Relaxed point defects in SbS2 (C2/m)

Each is one defect in a periodic cell, named by the atoms that it adds and removes. Nearby atoms may have rearranged, and its site needn't be the most stable one. Unless it was free, the lattice is the bulk crystal's, which may come from another functional.

One Sb vacancy (S40Sb19), relaxed in r2SCAN+rVV10:
59
Lattice="-6.5511 0 9.5541 -14.2018 9.7753 9.5002 -14.2018 -9.7753 9.5002" pbc="T T T"
Sb -5.527 0.245 5.548
S -7.531 -2.016 6.129
S -7.488 1.967 6.116
S -10.715 -5.934 8.055
S -10.707 -2.003 8.091
S -10.679 1.891 8.135
S -10.69 5.792 8.132
Sb -8.911 -0.001 8.8
S -13.335 3.811 8.953
Sb -11.889 -5.848 10.212
Sb -11.873 -1.924 10.258
Sb -11.844 1.974 10.317
Sb -11.865 5.892 10.316
S -10.088 -0.091 10.965
S -13.322 -4.011 12.925
S -13.256 0.002 12.908
S -13.26 3.904 12.887
Sb -15.079 2.163 13.441
Sb -15.139 6.181 13.412
Sb -15.116 -1.721 13.467
Sb -15.095 -5.69 13.616
S -18.43 7.851 13.749
S -18.338 -4.025 13.752
S -18.354 0.069 13.81
S -18.384 3.868 13.767
S -18.203 -7.776 14.191
S -16.561 -3.886 14.783
S -16.543 0.008 14.798
S -16.574 3.875 14.77
S -16.64 7.784 14.751
Sb -19.715 -5.938 15.006
Sb -19.96 -1.968 14.999
Sb -19.867 6.087 15.087
Sb -19.671 2.104 15.173
S -21.758 -3.791 15.583
S -21.687 0.084 15.564
S -21.66 3.864 15.725
S -24.909 -0.079 17.557
Sb -23.157 -1.979 18.243
Sb -23.119 1.943 18.249
Sb -23.152 5.868 18.24
Sb -23.117 -5.875 18.287
S -19.927 -0.1 18.446
S -19.91 -7.917 18.451
S -19.925 -3.999 18.477
S -19.906 7.689 18.485
S -21.628 -7.911 19.618
S -21.658 -3.976 19.617
S -21.664 -0.048 19.584
S -21.655 3.823 19.586
S -21.659 7.7 19.596
Sb -26.072 0.012 19.735
S -24.309 -2.005 20.432
S -24.302 1.874 20.408
S -24.331 5.779 20.411
S -24.282 -5.964 20.465
S -27.449 -1.995 22.322
S -27.447 1.812 22.535
S -29.065 0.727 23.364
